Relaxed structures: F-43m BAs(110) on Fm-3m PbTe(100)

4 cells of BAs(110) on 3 of PbTe(100), with [1-10] along [001]; the film is strained by +2.1% and −3.7% in the plane and −0.1% along its normal. The learned potential PET-MAD placed the film on the substrate, for up to three pairs of terminations. DFT then relaxed up to 6 Å on each side of the interface, with the rest of the substrate held and the rest of the film rigid, and the same atoms of each slab alone.

The interface (56 As, 56 B, 21 Pb and 21 Te atoms), relaxed in r2SCAN+rVV10:
154
Lattice="4.6017 4.6017 0 -9.2034 4.6017 0 0 0 57.6" pbc="T T F"
Te -2.306 2.303 6.831
Te 2.296 2.303 6.831
Te -2.306 6.905 6.831
Pb -0.006 0.011 6.981
Pb -4.607 4.613 6.981
Pb -0.006 4.613 6.981
Pb -2.298 2.302 9.953
Pb -6.9 6.903 9.953
Pb -2.298 6.903 9.953
Te -4.602 4.597 10.052
Te 0 4.597 10.052
Te -4.602 9.199 10.052
Pb 0 0 13.345
Te -2.301 2.301 13.345
Te 2.301 2.301 13.345
Pb -4.602 4.602 13.345
Pb 0 4.602 13.345
Te -2.301 6.902 13.345
Te 0 0 16.599
Pb -2.301 2.301 16.599
Pb 2.301 2.301 16.599
Te -4.602 4.602 16.599
Te 0 4.602 16.599
Pb -2.301 6.902 16.599
Pb 0 0 19.853
Te -2.301 2.301 19.853
Te 2.301 2.301 19.853
Pb -4.602 4.602 19.853
Pb 0 4.602 19.853
Te -2.301 6.902 19.853
Pb -2.299 2.368 22.932
Te -0.042 0.034 23.026
Pb 2.214 2.332 23.037
Te -4.625 4.591 22.977
Te -0.031 4.585 22.986
Pb -2.49 6.933 22.964
Pb 0.04 6.728 25.977
Te -2.278 4.546 26.283
Pb -3.799 7.184 26.308
Te -6.05 4.684 26.523
Pb 1.154 3.356 26.798
Te -0.999 1.061 27.111
B -6.287 5.212 28.73
As 0.175 6.107 28.719
B -3.971 7.484 28.745
B -2.39 1.803 28.814
As -2.068 3.806 28.803
B -0.075 4.109 28.818
As -5.987 7.218 28.787
As -8.277 4.841 28.941
As -5.222 4.358 30.336
As -2.906 6.67 30.338
B -3.181 4.669 30.352
B -0.851 6.953 30.36
As -1.747 0.911 30.543
As 0.569 3.226 30.524
B 2.556 3.487 30.523
B 0.227 1.216 30.562
B -2.645 1.786 32.148
As -2.353 3.804 32.102
B -0.331 4.086 32.145
B -6.028 5.212 32.092
As -0.059 6.108 32.106
As -5.75 7.234 32.138
B -3.726 7.505 32.097
As -8.047 4.925 32.151
As -1.756 0.919 33.807
B 0.268 1.194 33.808
As 0.544 3.22 33.807
B 2.569 3.495 33.808
As -5.208 4.37 33.807
B -3.183 4.646 33.808
As -2.907 6.671 33.807
B -0.882 6.947 33.808
B -2.608 1.77 35.496
As -2.332 3.795 35.495
B -0.307 4.07 35.496
As -8.084 4.945 35.495
B -6.059 5.221 35.496
As -0.031 6.096 35.495
As -5.783 7.246 35.495
B -3.758 7.522 35.496
As -1.756 0.919 37.184
B 0.268 1.194 37.184
As 0.544 3.22 37.184
B 2.569 3.495 37.184
As -5.208 4.37 37.184
B -3.183 4.646 37.184
As -2.907 6.671 37.184
B -0.882 6.947 37.184
B -2.608 1.77 38.872
As -2.332 3.795 38.872
B -0.307 4.07 38.872
As -8.084 4.945 38.872
B -6.059 5.221 38.872
As -0.031 6.096 38.872
As -5.783 7.246 38.872
B -3.758 7.522 38.872
As -1.756 0.919 40.56
B 0.268 1.194 40.561
As 0.544 3.22 40.56
B 2.569 3.495 40.561
As -5.208 4.37 40.56
B -3.183 4.646 40.561
As -2.907 6.671 40.56
B -0.882 6.947 40.561
B -2.608 1.77 42.249
As -2.332 3.795 42.248
B -0.307 4.07 42.249
As -8.084 4.945 42.248
B -6.059 5.221 42.249
As -0.031 6.096 42.248
As -5.783 7.246 42.248
B -3.758 7.522 42.249
As -1.756 0.919 43.936
B 0.268 1.194 43.937
As 0.544 3.22 43.936
B 2.569 3.495 43.937
As -5.208 4.37 43.936
B -3.183 4.646 43.937
As -2.907 6.671 43.936
B -0.882 6.947 43.937
B -2.608 1.77 45.625
As -2.332 3.795 45.625
B -0.307 4.07 45.625
As -8.084 4.945 45.625
B -6.059 5.221 45.625
As -0.031 6.096 45.625
As -5.783 7.246 45.625
B -3.758 7.522 45.625
As -1.758 0.924 47.309
B 0.267 1.198 47.296
As 0.542 3.225 47.309
B 2.567 3.499 47.296
As -5.21 4.375 47.309
B -3.185 4.649 47.296
As -2.909 6.676 47.309
B -0.884 6.95 47.296
B -2.608 1.773 49.006
As -2.312 3.779 48.996
B -0.307 4.074 49.006
As -8.064 4.929 48.996
B -6.059 5.224 49.006
As -0.011 6.079 48.996
As -5.763 7.23 48.996
B -3.758 7.525 49.006
B 0.071 1.393 50.289
B 2.372 3.693 50.289
B -3.38 4.844 50.289
B -1.08 7.145 50.289
As -1.807 0.971 50.832
As 0.494 3.272 50.832
As -5.258 4.423 50.832
As -2.957 6.723 50.832

The strained slab of F-43m BAs(110) alone (56 As and 56 B atoms), relaxed in r2SCAN+rVV10:
112
Lattice="4.6017 4.6017 0 -9.2034 4.6017 0 0 0 35.84" pbc="T T F"
As -2.41 3.91 6.802
As -8.164 5.06 6.801
As -0.11 6.211 6.801
As -5.862 7.361 6.801
B -2.835 2.033 7.346
B -0.534 4.334 7.346
B -6.287 5.484 7.346
B -3.985 7.785 7.345
As -1.761 0.958 8.639
B 0.244 1.255 8.634
As 0.54 3.259 8.639
B 2.545 3.555 8.635
As -5.212 4.41 8.639
B -3.207 4.706 8.635
As -2.911 6.71 8.639
B -0.907 7.007 8.634
B -2.636 1.835 10.339
As -2.356 3.854 10.32
B -0.335 4.135 10.338
As -8.108 5.005 10.319
B -6.088 5.286 10.339
As -0.055 6.155 10.32
As -5.807 7.306 10.32
B -3.786 7.587 10.339
As -1.778 0.976 12.013
B 0.246 1.252 12.013
As 0.523 3.277 12.013
B 2.547 3.553 12.013
As -5.229 4.428 12.013
B -3.205 4.703 12.013
As -2.928 6.729 12.013
B -0.904 7.004 12.013
B -2.63 1.827 13.701
As -2.353 3.853 13.701
B -0.329 4.128 13.701
As -8.105 5.003 13.701
B -6.081 5.278 13.701
As -0.052 6.153 13.701
As -5.805 7.304 13.701
B -3.78 7.579 13.701
As -1.778 0.976 15.389
B 0.246 1.252 15.39
As 0.523 3.277 15.389
B 2.547 3.553 15.39
As -5.229 4.428 15.389
B -3.205 4.703 15.39
As -2.928 6.729 15.389
B -0.904 7.004 15.39
B -2.63 1.827 17.078
As -2.353 3.853 17.077
B -0.329 4.128 17.078
As -8.105 5.003 17.077
B -6.081 5.278 17.078
As -0.052 6.153 17.077
As -5.805 7.304 17.077
B -3.78 7.579 17.078
As -1.778 0.976 18.765
B 0.246 1.252 18.766
As 0.523 3.277 18.765
B 2.547 3.553 18.766
As -5.229 4.428 18.765
B -3.205 4.703 18.766
As -2.928 6.729 18.765
B -0.904 7.004 18.766
B -2.63 1.827 20.454
As -2.353 3.853 20.454
B -0.329 4.128 20.454
As -8.105 5.003 20.454
B -6.081 5.278 20.454
As -0.052 6.153 20.454
As -5.805 7.304 20.454
B -3.78 7.579 20.454
As -1.778 0.976 22.142
B 0.246 1.252 22.142
As 0.523 3.277 22.142
B 2.547 3.553 22.142
As -5.229 4.428 22.142
B -3.205 4.703 22.142
As -2.928 6.729 22.142
B -0.904 7.004 22.142
B -2.63 1.827 23.831
As -2.353 3.853 23.83
B -0.329 4.128 23.831
As -8.105 5.003 23.83
B -6.081 5.278 23.831
As -0.052 6.153 23.83
As -5.805 7.304 23.83
B -3.78 7.579 23.831
As -1.78 0.981 25.515
B 0.245 1.256 25.501
As 0.521 3.282 25.515
B 2.546 3.556 25.501
As -5.231 4.433 25.515
B -3.206 4.707 25.501
As -2.931 6.734 25.515
B -0.906 7.008 25.501
B -2.629 1.83 27.212
As -2.334 3.836 27.201
B -0.328 4.131 27.212
As -8.086 4.986 27.201
B -6.081 5.282 27.212
As -0.033 6.137 27.201
As -5.785 7.287 27.201
B -3.78 7.582 27.212
B 0.049 1.45 28.494
B 2.35 3.751 28.494
B -3.402 4.901 28.494
B -1.101 7.202 28.494
As -1.829 1.029 29.037
As 0.472 3.33 29.037
As -5.28 4.48 29.037
As -2.979 6.781 29.037
